Relaxed surfaces of InGa2Se3 (P-31m)

Miller indices refer to the conventional cell with roughly a = 6.7 Å, c = 8.0 Å. A slab's termination, or an adsorbate's site, needn't be the most stable one. Unless it was free, the lattice is the bulk crystal's, which may come from another functional.

A (0001) slab (8 Ga, 4 In and 12 Se atoms), relaxed in r2SCAN+rVV10:
24
Lattice="6.6922 0 0 -3.3461 5.7956 0 0 0 27.3955" pbc="T T F"
Se 4.279 0 7.167
Se 1.206 2.09 7.167
Se -2.14 3.706 7.167
In 0 0 8.239
Ga 3.346 1.932 8.385
Ga 0 3.864 8.385
Ga 3.346 1.932 10.841
Ga 0 3.864 10.841
In 0 0 10.959
Se 2.398 0 12.051
Se -1.199 2.077 12.051
Se 2.147 3.719 12.051
Se 4.294 0 15.344
Se 1.199 2.077 15.344
Se -2.147 3.719 15.344
In 0 0 16.437
Ga 3.346 1.932 16.554
Ga 0 3.864 16.554
Ga 3.346 1.932 19.01
Ga 0 3.864 19.01
In 0 0 19.156
Se 2.413 0 20.228
Se -1.206 2.09 20.228
Se 2.14 3.706 20.228
